Relaxed point defects in Nb3TiO6 (R-3)

Each is one defect in a periodic cell, named by the atoms that it adds and removes. Nearby atoms may have rearranged, and its site needn't be the most stable one. Unless it was free, the lattice is the bulk crystal's, which may come from another functional.

Ti in place of one Nb atom (Nb23O48Ti9, charge +1), loosely relaxed in r2SCAN:
80
Lattice="0 9.1499 4.8063 7.924 -4.5749 4.8063 7.924 4.5749 -4.8063" pbc="T T T"
O 8.892 3.379 -2.351
O 8.558 5.937 -2.372
O 6.442 4.365 -2.339
Nb 8.625 1.502 -1.146
Nb 4.919 5.511 -1.14
Nb 10.239 6.697 -1.143
Ti 7.932 4.57 -0.878
O 5.18 1.174 -0.021
O 13.105 1.177 -0.001
O 2.385 1.712 0.014
O 10.307 1.793 -0.016
O 7.558 2.956 -0.028
O 4.301 3.907 -0.025
O 12.252 3.905 -0.014
O 9.51 5.052 -0.012
O 6.715 5.701 -0.021
O 9.14 7.997 -0.016
O 6.34 8.65 -0.014
O 8.28 10.721 -0.03
Ti 3.949 2.288 0.837
Ti 11.877 2.296 0.859
Ti 7.922 9.108 0.854
Nb 9.56 0.157 1.11
Nb 6.969 1.345 1.104
Nb 14.9 1.388 1.119
Nb 3.267 5.371 1.123
Nb 11.196 5.362 1.118
Nb 5.594 7.006 1.11
Nb 10.93 8.204 1.116
Nb 7.234 12.151 1.114
Ti 1.817 0.128 1.253
O 3.386 0.818 2.286
O 11.288 0.869 2.292
O 5.489 2.492 2.284
O 13.434 2.497 2.284
O 3.023 3.502 2.284
O 10.95 3.516 2.295
O 7.326 7.708 2.292
O 9.451 9.344 2.283
O 6.977 10.363 2.28
O 8.858 -1.23 2.519
O 6.39 -0.195 2.502
O 8.514 1.436 2.497
O 4.885 5.648 2.516
O 12.818 5.633 2.504
O 2.407 6.665 2.526
O 10.345 6.654 2.503
O 4.553 8.287 2.517
O 12.473 8.286 2.516
Nb 8.599 -3.045 3.732
Nb 4.935 0.941 3.675
Nb 10.238 2.143 3.691
Nb 4.653 3.795 3.673
Nb 12.573 3.792 3.679
Nb 0.924 7.792 3.729
Nb 8.876 7.798 3.68
Nb 6.277 8.991 3.68
Nb 14.201 8.999 3.707
Ti 7.927 0.02 3.931
Ti 11.878 6.857 3.937
Ti 3.945 6.881 3.956
O 7.538 -1.582 4.822
O 9.497 0.502 4.812
O 6.706 1.134 4.809
O 9.137 3.463 4.816
O 6.345 4.091 4.81
O 11.526 5.24 4.816
O 3.591 5.253 4.809
O 8.285 6.192 4.811
O 13.461 7.343 4.819
O 5.52 7.369 4.83
O 2.705 8.039 4.812
O 10.664 7.977 4.811
Ti 7.92 4.582 5.694
Nb 5.607 2.448 5.929
Nb 10.918 3.641 5.949
Nb 7.231 7.649 5.93
O 7.335 3.151 7.123
O 6.991 5.807 7.126
O 9.457 4.78 7.169

Ti in place of one Nb atom (Nb23O48Ti9, charge +3), loosely relaxed in r2SCAN:
80
Lattice="0 9.1499 4.8063 7.924 -4.5749 4.8063 7.924 4.5749 -4.8063" pbc="T T T"
O 8.579 5.892 -2.458
O 8.9 3.343 -2.389
O 6.432 4.366 -2.321
Nb 8.613 1.492 -1.156
Nb 4.903 5.505 -1.142
Nb 10.222 6.707 -1.147
Ti 7.911 4.567 -0.858
O 4.267 3.892 -0.051
O 5.158 1.17 -0.029
O 13.115 1.213 -0.003
O 10.29 1.793 -0.028
O 7.556 2.953 -0.033
O 12.247 3.917 -0.013
O 9.512 5.051 -0.041
O 6.709 5.697 -0.02
O 9.141 8.007 -0.025
O 6.347 8.647 -0.031
O 8.279 10.771 0.016
O 2.307 1.628 0.127
Ti 3.985 2.317 0.846
Ti 11.842 2.31 0.849
Ti 7.92 9.098 0.848
Nb 9.564 0.151 1.108
Nb 6.959 1.349 1.111
Nb 14.867 1.409 1.147
Nb 3.242 5.375 1.128
Nb 11.186 5.366 1.119
Nb 5.597 7.01 1.113
Nb 10.93 8.218 1.125
Nb 7.173 12.155 1.123
Ti 1.963 0.004 1.365
O 3.414 0.77 2.311
O 11.284 0.874 2.281
O 5.458 2.49 2.261
O 13.436 2.476 2.269
O 3.021 3.492 2.28
O 10.955 3.516 2.287
O 7.322 7.725 2.281
O 9.44 9.342 2.282
O 6.941 10.378 2.274
O 8.88 -1.255 2.512
O 6.401 -0.202 2.52
O 8.508 1.41 2.503
O 12.816 5.64 2.506
O 4.866 5.651 2.523
O 2.386 6.686 2.514
O 10.356 6.662 2.516
O 4.546 8.284 2.512
O 12.49 8.308 2.524
Nb 8.711 -3.022 3.673
Nb 4.948 0.938 3.693
Nb 10.233 2.147 3.679
Nb 4.643 3.797 3.681
Nb 12.58 3.796 3.671
Nb 0.92 7.815 3.721
Nb 8.867 7.795 3.68
Nb 6.258 9.001 3.673
Nb 14.201 9.059 3.693
Ti 7.921 0.034 3.949
Ti 3.967 6.853 3.934
Ti 11.856 6.858 3.93
O 9.495 0.509 4.811
O 6.711 1.126 4.834
O 9.14 3.471 4.8
O 6.339 4.093 4.802
O 11.546 5.244 4.812
O 3.585 5.254 4.813
O 8.272 6.198 4.811
O 5.509 7.376 4.828
O 13.472 7.391 4.803
O 2.675 8.002 4.827
O 10.661 7.976 4.816
O 7.645 -1.616 4.852
Ti 7.918 4.57 5.659
Nb 10.926 3.647 5.934
Nb 7.218 7.646 5.93
Nb 5.612 2.456 5.951
O 7.35 3.18 7.123
O 9.487 4.811 7.14
O 7.016 5.823 7.15

Ti in place of one Nb atom (Nb23O48Ti9, charge -1), relaxed in r2SCAN:
80
Lattice="0 9.1499 4.8063 7.924 -4.5749 4.8063 7.924 4.5749 -4.8063" pbc="T T T"
O 8.879 3.372 -2.32
O 6.391 4.36 -2.3
O 8.531 5.974 -2.311
Nb 8.615 1.511 -1.129
Nb 4.923 5.508 -1.116
Nb 10.238 6.693 -1.132
Ti 7.951 4.576 -0.91
O 5.178 1.168 -0.012
O 13.09 1.155 -0.012
O 2.365 1.771 0.005
O 10.309 1.802 -0.006
O 7.563 2.958 -0.008
O 4.302 3.896 -0.008
O 12.251 3.899 -0.01
O 9.506 5.055 0.013
O 6.715 5.693 -0.011
O 9.136 8.021 -0.013
O 6.345 8.66 -0.001
O 8.312 10.763 -0.014
Ti 3.917 2.249 0.859
Ti 11.898 2.282 0.868
Ti 7.927 9.164 0.862
Ti 1.66 0.157 1.142
Nb 9.56 0.161 1.114
Nb 6.967 1.348 1.11
Nb 14.899 1.332 1.122
Nb 3.284 5.36 1.123
Nb 11.203 5.361 1.115
Nb 5.606 7.004 1.12
Nb 10.926 8.198 1.11
Nb 7.253 12.228 1.114
O 3.346 0.84 2.283
O 11.295 0.859 2.295
O 5.494 2.488 2.296
O 13.414 2.493 2.297
O 3.016 3.507 2.295
O 10.947 3.516 2.303
O 7.339 7.718 2.297
O 9.462 9.357 2.288
O 6.99 10.374 2.292
O 8.861 -1.224 2.511
O 6.389 -0.206 2.504
O 8.513 1.435 2.504
O 4.904 5.627 2.499
O 12.826 5.632 2.504
O 2.434 6.661 2.526
O 10.35 6.651 2.505
O 4.552 8.285 2.516
O 12.47 8.282 2.505
Nb 8.608 -3.086 3.705
Nb 4.911 0.946 3.671
Nb 10.246 2.128 3.69
Nb 4.643 3.783 3.679
Nb 12.572 3.781 3.691
Nb 0.966 7.83 3.699
Nb 8.885 7.811 3.682
Nb 6.288 8.99 3.685
Nb 14.208 8.988 3.684
Ti 7.925 -0.017 3.936
Ti 11.895 6.864 3.937
Ti 3.915 6.902 3.968
O 7.55 -1.61 4.826
O 9.498 0.491 4.813
O 6.701 1.118 4.804
O 9.139 3.454 4.798
O 6.346 4.086 4.796
O 3.6 5.246 4.805
O 11.521 5.244 4.813
O 8.29 6.191 4.795
O 13.468 7.336 4.813
O 5.538 7.361 4.813
O 10.677 7.987 4.81
O 2.745 8.019 4.863
Ti 7.924 4.577 5.68
Nb 5.603 2.441 5.914
Nb 10.929 3.629 5.932
Nb 7.238 7.651 5.923
O 7.339 3.148 7.097
O 9.46 4.787 7.099
O 6.984 5.801 7.1

Ti in place of one Nb atom (Nb23O48Ti9, charge +2, atomic moments summing to 0.9 μB), loosely relaxed in r2SCAN:
80
Lattice="0 9.1499 4.8063 7.924 -4.5749 4.8063 7.924 4.5749 -4.8063" pbc="T T T"
O 8.899 3.364 -2.368
O 8.571 5.92 -2.407
O 6.435 4.366 -2.327
Nb 8.618 1.495 -1.151
Nb 4.911 5.512 -1.14
Nb 10.236 6.699 -1.139
Ti 7.921 4.57 -0.865
O 5.171 1.174 -0.023
O 13.108 1.189 0.003
O 10.299 1.793 -0.022
O 7.557 2.954 -0.031
O 4.288 3.9 -0.037
O 12.253 3.909 -0.013
O 9.51 5.05 -0.023
O 6.712 5.699 -0.017
O 9.138 8 -0.022
O 6.342 8.649 -0.022
O 8.28 10.748 -0.005
O 2.352 1.674 0.079
Ti 3.967 2.308 0.841
Ti 7.922 9.102 0.849
Ti 11.859 2.301 0.855
Nb 9.562 0.153 1.11
Nb 6.964 1.349 1.11
Nb 14.88 1.396 1.136
Nb 3.253 5.373 1.127
Nb 11.195 5.367 1.112
Nb 5.594 7.009 1.112
Nb 10.932 8.206 1.113
Nb 7.202 12.156 1.12
Ti 1.901 0.068 1.316
O 3.404 0.791 2.305
O 11.287 0.872 2.288
O 5.472 2.49 2.276
O 13.437 2.488 2.281
O 3.022 3.496 2.284
O 10.953 3.519 2.289
O 7.323 7.719 2.285
O 9.447 9.343 2.28
O 6.959 10.372 2.278
O 8.865 -1.242 2.515
O 6.394 -0.196 2.512
O 8.513 1.424 2.5
O 12.816 5.637 2.503
O 4.873 5.651 2.523
O 2.394 6.675 2.517
O 10.351 6.657 2.506
O 4.549 8.287 2.515
O 12.477 8.295 2.514
Nb 8.643 -3.045 3.704
Nb 4.941 0.942 3.69
Nb 10.237 2.147 3.685
Nb 4.646 3.793 3.68
Nb 12.576 3.795 3.674
Nb 0.923 7.806 3.72
Nb 8.873 7.795 3.676
Nb 6.267 9 3.675
Nb 14.197 9.024 3.699
Ti 7.925 0.029 3.938
Ti 3.961 6.865 3.945
Ti 11.866 6.857 3.932
O 7.586 -1.602 4.828
O 9.498 0.506 4.81
O 6.711 1.129 4.822
O 9.14 3.467 4.809
O 6.342 4.092 4.803
O 11.534 5.243 4.813
O 3.586 5.254 4.811
O 8.279 6.197 4.808
O 5.515 7.374 4.83
O 13.464 7.366 4.809
O 2.688 8.017 4.818
O 10.661 7.977 4.811
Ti 7.917 4.579 5.675
Nb 5.606 2.451 5.934
Nb 10.924 3.64 5.938
Nb 7.229 7.653 5.928
O 7.341 3.163 7.12
O 7.002 5.812 7.128
O 9.473 4.79 7.155

Ti in place of one O atom (Nb24O47Ti9, charge +2, atomic moments summing to 1.7 μB), loosely relaxed in r2SCAN:
80
Lattice="0 9.1499 4.8063 7.924 -4.5749 4.8063 7.924 4.5749 -4.8063" pbc="T T T"
O 8.9 3.356 -2.291
O 6.442 4.403 -2.283
Nb 10.239 6.644 -1.188
Ti 7.436 7.41 -1.206
Nb 8.601 1.493 -1.118
Nb 4.908 5.524 -1.1
Ti 7.977 4.461 -0.911
O 6.805 5.845 -0.107
O 9.044 8.005 -0.127
O 5.189 1.162 -0.001
O 13.118 1.188 0.022
O 2.421 1.785 -0.024
O 10.31 1.783 -0.046
O 4.385 3.914 -0.002
O 12.264 3.895 -0.008
O 9.528 5.042 -0.047
O 6.336 8.72 -0.01
O 8.295 10.767 -0.018
O 7.557 2.935 0.058
Ti 11.826 2.279 0.811
Ti 3.983 2.299 0.855
Ti 7.926 9.242 0.963
Nb 1.705 0.146 1.107
Nb 9.578 0.134 1.128
Nb 6.97 1.326 1.147
Nb 14.924 1.335 1.108
Nb 3.268 5.356 1.117
Nb 11.196 5.352 1.111
Nb 10.907 8.17 1.087
Nb 7.237 12.237 1.105
Nb 5.563 7.042 1.156
O 3.403 0.825 2.284
O 11.36 0.89 2.28
O 5.508 2.484 2.301
O 3.036 3.495 2.275
O 10.981 3.491 2.278
O 7.319 7.733 2.297
O 9.451 9.341 2.282
O 6.975 10.396 2.318
O 13.647 2.571 2.424
O 8.871 -1.236 2.497
O 6.403 -0.228 2.532
O 8.532 1.416 2.512
O 4.901 5.631 2.508
O 12.809 5.631 2.512
O 2.411 6.639 2.496
O 10.326 6.643 2.486
O 4.525 8.286 2.525
O 12.436 8.288 2.477
Nb 8.64 -3.07 3.679
Nb 4.938 0.924 3.684
Nb 10.236 2.125 3.7
Nb 4.65 3.774 3.676
Nb 12.503 3.818 3.705
Nb 0.943 7.8 3.665
Nb 8.87 7.786 3.69
Nb 6.262 8.98 3.707
Nb 14.188 9.013 3.675
Ti 7.923 -0.008 3.944
Ti 3.965 6.833 3.944
Ti 11.884 6.868 3.936
O 7.6 -1.615 4.838
O 9.516 0.472 4.8
O 6.713 1.112 4.83
O 9.119 3.443 4.789
O 6.325 4.085 4.803
O 3.557 5.213 4.784
O 11.495 5.266 4.829
O 8.275 6.183 4.791
O 5.531 7.336 4.821
O 13.467 7.365 4.805
O 2.722 7.947 4.793
O 10.67 7.987 4.797
Ti 7.912 4.57 5.664
Nb 5.594 2.441 5.923
Nb 10.898 3.63 5.933
Nb 7.235 7.635 5.933
O 7.314 3.152 7.099
O 9.446 4.779 7.093
O 6.993 5.807 7.112

Ti in place of one O atom (Nb24O47Ti9, charge +4), loosely relaxed in r2SCAN:
80
Lattice="0 9.1499 4.8063 7.924 -4.5749 4.8063 7.924 4.5749 -4.8063" pbc="T T T"
O 8.919 3.329 -2.299
O 6.486 4.419 -2.281
Nb 10.184 6.65 -1.225
Nb 8.593 1.487 -1.107
Nb 4.931 5.517 -1.102
Ti 7.461 7.361 -1.145
Ti 8.016 4.391 -0.929
O 10.301 1.766 -0.053
O 9.537 5.027 -0.059
O 6.855 5.888 -0.136
O 9.012 7.99 -0.094
O 6.399 8.643 -0.06
O 5.188 1.167 0.009
O 2.435 1.76 -0.046
O 4.399 3.93 -0.001
O 12.236 3.903 -0.022
O 8.284 10.763 -0.032
O 13.155 1.223 0.051
O 7.552 2.93 0.075
Ti 3.981 2.309 0.838
Ti 11.807 2.274 0.787
Ti 7.932 9.296 1.008
Nb 1.726 0.113 1.073
Nb 9.579 0.123 1.14
Nb 14.974 1.337 1.114
Nb 11.177 5.348 1.117
Nb 3.256 5.358 1.122
Nb 10.896 8.174 1.093
Nb 7.226 12.236 1.098
Nb 6.966 1.329 1.166
Nb 5.542 7.043 1.186
O 3.374 0.836 2.281
O 11.392 0.914 2.279
O 5.483 2.483 2.303
O 3.014 3.495 2.265
O 11.03 3.487 2.277
O 7.298 7.745 2.308
O 9.434 9.336 2.283
O 6.958 10.4 2.314
O 8.863 -1.236 2.503
O 6.394 -0.223 2.549
O 8.536 1.416 2.517
O 13.766 2.617 2.494
O 4.901 5.622 2.515
O 12.799 5.641 2.506
O 2.405 6.639 2.488
O 10.312 6.636 2.485
O 4.519 8.286 2.532
O 12.427 8.292 2.474
Nb 0.927 7.787 3.634
Nb 8.654 -3.072 3.66
Nb 4.924 0.912 3.669
Nb 10.238 2.128 3.698
Nb 4.64 3.782 3.665
Nb 12.504 3.851 3.708
Nb 8.856 7.775 3.696
Nb 6.247 8.982 3.724
Nb 14.178 9.039 3.674
Ti 3.962 6.819 3.945
Ti 11.881 6.895 3.933
Ti 7.926 -0.003 3.958
O 9.523 0.479 4.793
O 6.69 1.107 4.823
O 9.124 3.453 4.777
O 6.306 4.081 4.795
O 3.538 5.202 4.78
O 11.526 5.274 4.837
O 8.252 6.19 4.793
O 5.519 7.339 4.828
O 13.463 7.387 4.806
O 2.7 7.916 4.779
O 10.661 7.988 4.795
O 7.643 -1.618 4.853
Ti 7.902 4.565 5.647
Nb 5.589 2.438 5.921
Nb 10.894 3.643 5.936
Nb 7.221 7.638 5.944
O 7.292 3.16 7.091
O 9.434 4.772 7.079
O 6.991 5.815 7.11

Ti in place of one O atom (Nb24O47Ti9, charge -2), loosely relaxed in r2SCAN:
80
Lattice="0 9.1499 4.8063 7.924 -4.5749 4.8063 7.924 4.5749 -4.8063" pbc="T T T"
O 8.914 3.252 -2.322
O 6.349 4.322 -2.272
Nb 10.2 6.654 -1.189
Nb 8.595 1.486 -1.111
Ti 7.996 4.568 -1.055
Nb 4.895 5.504 -1.102
Ti 7.337 7.387 -1.081
O 9.039 8.028 -0.158
O 2.456 1.795 -0.076
O 10.334 1.779 -0.051
O 9.568 4.993 -0.074
O 6.782 5.721 -0.052
O 5.208 1.16 0.011
O 13.109 1.182 0.008
O 7.601 2.92 0.002
O 4.358 3.908 0.003
O 12.28 3.904 -0.011
O 6.29 8.837 0.022
O 8.293 10.775 -0.017
Ti 3.952 2.289 0.843
Ti 11.869 2.265 0.821
Ti 7.91 9.213 0.945
Nb 9.573 0.15 1.119
Nb 6.989 1.354 1.113
Nb 11.19 5.349 1.088
Nb 3.28 5.377 1.127
Nb 5.59 7.04 1.125
Nb 10.908 8.154 1.085
Nb 7.245 12.225 1.112
Nb 1.644 0.18 1.152
Nb 14.961 1.312 1.162
O 3.402 0.834 2.278
O 11.344 0.867 2.267
O 5.52 2.498 2.307
O 3.028 3.496 2.269
O 10.962 3.499 2.258
O 7.324 7.711 2.311
O 9.479 9.319 2.285
O 6.967 10.388 2.339
O 13.645 2.54 2.385
O 8.874 -1.226 2.51
O 6.398 -0.198 2.517
O 8.542 1.435 2.5
O 4.901 5.63 2.525
O 12.817 5.628 2.501
O 10.32 6.632 2.48
O 2.409 6.656 2.512
O 4.534 8.286 2.549
O 12.44 8.292 2.481
Nb 8.619 -3.079 3.703
Nb 4.938 0.953 3.678
Nb 10.26 2.128 3.69
Nb 4.632 3.78 3.676
Nb 12.547 3.79 3.689
Nb 0.951 7.835 3.699
Nb 8.882 7.801 3.697
Nb 6.285 8.972 3.717
Nb 14.223 9.014 3.697
Ti 7.917 -0.015 3.944
Ti 11.89 6.845 3.939
Ti 3.957 6.874 3.961
O 7.561 -1.586 4.811
O 9.516 0.494 4.808
O 6.708 1.134 4.826
O 9.12 3.447 4.782
O 6.325 4.094 4.797
O 3.556 5.208 4.782
O 11.485 5.269 4.828
O 8.285 6.185 4.8
O 13.457 7.361 4.806
O 2.743 7.949 4.827
O 10.673 7.983 4.803
O 5.537 7.336 4.857
Ti 7.926 4.564 5.668
Nb 5.58 2.456 5.918
Nb 10.914 3.621 5.938
Nb 7.255 7.653 5.938
O 7.324 3.157 7.093
O 9.445 4.789 7.089
O 6.989 5.817 7.11

Ti in place of one O atom (Nb24O47Ti9, charge +3, atomic moments summing to 0.9 μB), loosely relaxed in r2SCAN:
80
Lattice="0 9.1499 4.8063 7.924 -4.5749 4.8063 7.924 4.5749 -4.8063" pbc="T T T"
O 8.901 3.341 -2.299
O 6.453 4.408 -2.288
Nb 10.219 6.648 -1.219
Ti 7.468 7.372 -1.197
Nb 8.59 1.495 -1.109
Nb 4.916 5.522 -1.11
Ti 7.986 4.445 -0.912
O 10.304 1.772 -0.059
O 9.533 5.034 -0.058
O 6.813 5.842 -0.099
O 9.014 7.973 -0.085
O 5.187 1.165 0.002
O 13.145 1.211 0.042
O 2.428 1.766 -0.036
O 4.385 3.924 -0.005
O 12.256 3.898 -0.013
O 6.386 8.662 -0.037
O 8.291 10.765 -0.025
O 7.548 2.934 0.062
Ti 3.984 2.306 0.841
Ti 11.811 2.274 0.79
Ti 7.931 9.279 0.997
Nb 1.711 0.121 1.089
Nb 9.577 0.127 1.134
Nb 14.968 1.326 1.112
Nb 11.188 5.348 1.109
Nb 3.261 5.359 1.122
Nb 10.901 8.17 1.088
Nb 7.223 12.234 1.103
Nb 6.964 1.332 1.158
Nb 5.557 7.038 1.168
O 3.386 0.83 2.28
O 11.375 0.904 2.268
O 5.487 2.486 2.302
O 3.022 3.498 2.266
O 11.014 3.489 2.27
O 7.308 7.739 2.304
O 9.442 9.344 2.28
O 6.957 10.393 2.311
O 8.867 -1.236 2.504
O 6.398 -0.22 2.543
O 8.532 1.417 2.512
O 13.742 2.602 2.481
O 4.901 5.627 2.512
O 12.804 5.639 2.509
O 2.409 6.64 2.495
O 10.319 6.636 2.483
O 4.527 8.286 2.53
O 12.433 8.291 2.478
Nb 8.651 -3.072 3.669
Nb 4.926 0.919 3.678
Nb 10.238 2.13 3.689
Nb 4.644 3.787 3.667
Nb 12.496 3.833 3.708
Nb 0.938 7.797 3.651
Nb 8.866 7.781 3.688
Nb 6.254 8.976 3.72
Nb 14.185 9.03 3.68
Ti 3.965 6.829 3.945
Ti 11.879 6.879 3.929
Ti 7.923 -0.001 3.952
O 7.622 -1.618 4.841
O 9.521 0.482 4.793
O 6.699 1.113 4.827
O 9.126 3.451 4.784
O 6.315 4.086 4.799
O 3.548 5.21 4.786
O 11.518 5.266 4.838
O 8.264 6.192 4.794
O 5.526 7.336 4.829
O 13.461 7.376 4.802
O 2.712 7.931 4.784
O 10.666 7.987 4.793
Ti 7.908 4.569 5.654
Nb 5.59 2.446 5.922
Nb 10.896 3.638 5.946
Nb 7.227 7.639 5.945
O 7.304 3.161 7.098
O 9.44 4.777 7.087
O 6.994 5.811 7.112

Ti in place of one O atom (Nb24O47Ti9, charge +1, atomic moments summing to 0.8 μB), loosely relaxed in r2SCAN:
80
Lattice="0 9.1499 4.8063 7.924 -4.5749 4.8063 7.924 4.5749 -4.8063" pbc="T T T"
O 8.907 3.346 -2.304
O 6.435 4.39 -2.289
Nb 10.224 6.647 -1.195
Nb 8.602 1.487 -1.119
Nb 4.897 5.508 -1.112
Ti 7.351 7.423 -1.123
Ti 7.982 4.463 -0.929
O 6.8 5.791 -0.099
O 9.034 7.994 -0.132
O 5.191 1.161 0.001
O 13.127 1.187 0.018
O 2.421 1.787 -0.03
O 10.315 1.783 -0.046
O 4.376 3.907 0.001
O 12.268 3.894 -0.018
O 9.53 5.041 -0.05
O 6.323 8.81 0.041
O 8.305 10.78 -0.023
O 7.566 2.931 0.053
Ti 11.835 2.281 0.81
Ti 3.98 2.299 0.856
Ti 7.934 9.246 0.955
Nb 1.706 0.148 1.101
Nb 9.577 0.131 1.126
Nb 6.969 1.329 1.144
Nb 14.936 1.328 1.112
Nb 11.196 5.344 1.111
Nb 3.268 5.367 1.122
Nb 5.563 7.046 1.141
Nb 10.906 8.167 1.094
Nb 7.24 12.241 1.097
O 3.404 0.82 2.281
O 11.353 0.883 2.264
O 5.506 2.488 2.303
O 3.029 3.496 2.272
O 10.978 3.485 2.258
O 7.322 7.732 2.295
O 9.473 9.342 2.296
O 6.979 10.413 2.336
O 13.658 2.546 2.397
O 8.87 -1.238 2.503
O 6.403 -0.225 2.53
O 8.532 1.416 2.507
O 4.895 5.633 2.524
O 12.813 5.627 2.506
O 2.405 6.642 2.5
O 10.324 6.637 2.486
O 4.521 8.285 2.544
O 12.44 8.288 2.476
Nb 8.634 -3.078 3.684
Nb 4.936 0.926 3.678
Nb 10.245 2.128 3.688
Nb 4.641 3.778 3.674
Nb 12.539 3.796 3.697
Nb 0.949 7.814 3.67
Nb 8.873 7.793 3.689
Nb 6.267 8.981 3.701
Nb 14.198 9.013 3.68
Ti 7.93 -0.006 3.946
Ti 3.973 6.836 3.943
Ti 11.879 6.844 3.94
O 7.599 -1.615 4.838
O 9.513 0.476 4.8
O 6.709 1.115 4.823
O 9.122 3.449 4.781
O 6.323 4.087 4.8
O 3.555 5.213 4.793
O 11.491 5.267 4.831
O 8.272 6.186 4.792
O 5.531 7.338 4.833
O 13.47 7.368 4.796
O 2.726 7.95 4.791
O 10.669 7.982 4.798
Ti 7.918 4.566 5.661
Nb 5.592 2.447 5.923
Nb 10.901 3.626 5.941
Nb 7.24 7.64 5.932
O 7.319 3.154 7.097
O 9.444 4.785 7.089
O 6.992 5.81 7.108

Ti in place of one O atom (Nb24O47Ti9, charge -1, atomic moments summing to 0.8 μB), loosely relaxed in r2SCAN:
80
Lattice="0 9.1499 4.8063 7.924 -4.5749 4.8063 7.924 4.5749 -4.8063" pbc="T T T"
O 8.909 3.283 -2.326
O 6.382 4.356 -2.285
Nb 10.201 6.65 -1.183
Nb 8.597 1.488 -1.117
Nb 4.891 5.499 -1.103
Ti 7.332 7.38 -1.072
Ti 7.994 4.552 -1.005
O 9.035 8.02 -0.152
O 2.44 1.787 -0.06
O 10.332 1.783 -0.051
O 9.57 4.99 -0.06
O 5.199 1.163 0.01
O 13.116 1.182 0.001
O 7.597 2.924 0.013
O 4.36 3.904 0.004
O 12.286 3.899 -0.009
O 6.775 5.719 -0.041
O 6.293 8.837 0.026
O 8.288 10.779 -0.023
Ti 11.862 2.272 0.82
Ti 3.959 2.29 0.853
Ti 7.911 9.215 0.947
Nb 9.576 0.15 1.12
Nb 1.666 0.167 1.135
Nb 14.946 1.319 1.136
Nb 6.984 1.352 1.12
Nb 11.199 5.349 1.098
Nb 3.274 5.371 1.127
Nb 5.589 7.041 1.13
Nb 10.906 8.155 1.085
Nb 7.244 12.231 1.108
O 3.4 0.828 2.283
O 11.349 0.873 2.264
O 5.513 2.495 2.304
O 3.027 3.492 2.273
O 10.967 3.496 2.258
O 7.32 7.719 2.313
O 9.476 9.326 2.285
O 6.967 10.398 2.34
O 13.655 2.532 2.394
O 8.874 -1.226 2.505
O 6.402 -0.205 2.522
O 8.537 1.43 2.503
O 4.897 5.63 2.528
O 12.822 5.63 2.504
O 10.324 6.634 2.485
O 2.407 6.652 2.504
O 4.528 8.287 2.55
O 12.437 8.291 2.477
Nb 8.625 -3.074 3.691
Nb 4.939 0.944 3.679
Nb 10.256 2.131 3.687
Nb 4.634 3.78 3.676
Nb 12.555 3.791 3.685
Nb 0.953 7.823 3.687
Nb 8.88 7.802 3.694
Nb 6.279 8.978 3.715
Nb 14.208 9.01 3.684
Ti 7.923 -0.009 3.941
Ti 11.884 6.844 3.939
Ti 3.966 6.86 3.95
O 7.572 -1.6 4.816
O 9.514 0.489 4.804
O 6.712 1.13 4.823
O 9.121 3.447 4.782
O 6.326 4.093 4.797
O 3.552 5.211 4.784
O 11.488 5.268 4.826
O 8.283 6.188 4.799
O 13.462 7.365 4.8
O 2.735 7.953 4.808
O 10.673 7.985 4.803
O 5.533 7.339 4.851
Ti 7.925 4.568 5.666
Nb 5.585 2.454 5.918
Nb 10.911 3.625 5.937
Nb 7.249 7.653 5.934
O 7.325 3.156 7.094
O 9.446 4.788 7.091
O 6.99 5.815 7.108

Nb in place of one Ti atom (Nb25O48Ti7, charge +1), loosely relaxed in r2SCAN:
80
Lattice="0 9.1499 4.8063 7.924 -4.5749 4.8063 7.924 4.5749 -4.8063" pbc="T T T"
O 8.87 3.338 -2.301
O 6.375 4.364 -2.292
O 8.516 6.014 -2.295
Nb 8.616 1.461 -1.127
Nb 4.883 5.541 -1.121
Nb 10.276 6.731 -1.124
Nb 7.923 4.574 -0.842
O 5.17 1.16 -0.012
O 13.094 1.162 -0.012
O 2.382 1.806 -0.009
O 10.291 1.805 0.008
O 4.339 3.914 0.003
O 12.257 3.901 -0.014
O 9.139 8.012 0.003
O 6.344 8.67 -0.01
O 8.291 10.766 -0.011
O 7.528 2.929 0.06
O 9.548 5.045 0.053
O 6.706 5.741 0.062
Ti 3.968 2.29 0.862
Ti 11.883 2.294 0.863
Ti 7.922 9.145 0.862
Nb 9.573 0.143 1.126
Nb 1.655 0.161 1.093
Nb 6.948 1.296 1.145
Nb 14.879 1.349 1.099
Nb 3.264 5.366 1.119
Nb 11.252 5.373 1.137
Nb 5.566 7.055 1.133
Nb 10.938 8.21 1.124
Nb 7.231 12.208 1.101
O 3.37 0.864 2.295
O 11.293 0.864 2.299
O 5.498 2.489 2.291
O 13.421 2.492 2.296
O 3.029 3.521 2.3
O 10.954 3.521 2.295
O 7.325 7.724 2.287
O 9.461 9.35 2.296
O 6.989 10.376 2.302
O 8.862 -1.234 2.503
O 6.383 -0.237 2.516
O 8.509 1.414 2.511
O 4.892 5.644 2.504
O 12.851 5.644 2.512
O 2.424 6.654 2.504
O 10.365 6.654 2.508
O 4.529 8.305 2.514
O 12.479 8.292 2.508
Nb 8.614 -3.076 3.671
Nb 4.928 0.94 3.679
Nb 10.238 2.137 3.684
Nb 4.658 3.79 3.681
Nb 12.577 3.798 3.679
Nb 0.959 7.799 3.663
Nb 8.88 7.792 3.673
Nb 6.269 8.988 3.68
Nb 14.204 8.997 3.672
Ti 7.929 -0.005 3.94
Ti 3.955 6.856 3.938
Ti 11.885 6.866 3.939
O 7.562 -1.624 4.811
O 9.503 0.485 4.809
O 6.717 1.123 4.805
O 9.131 3.452 4.787
O 6.346 4.093 4.792
O 3.598 5.246 4.814
O 11.518 5.248 4.804
O 8.289 6.187 4.787
O 5.538 7.344 4.8
O 13.468 7.354 4.807
O 2.743 7.985 4.81
O 10.671 7.983 4.812
Ti 7.924 4.576 5.664
Nb 5.613 2.448 5.914
Nb 10.915 3.64 5.921
Nb 7.234 7.636 5.917
O 7.336 3.147 7.09
O 9.456 4.786 7.091
O 6.984 5.8 7.095
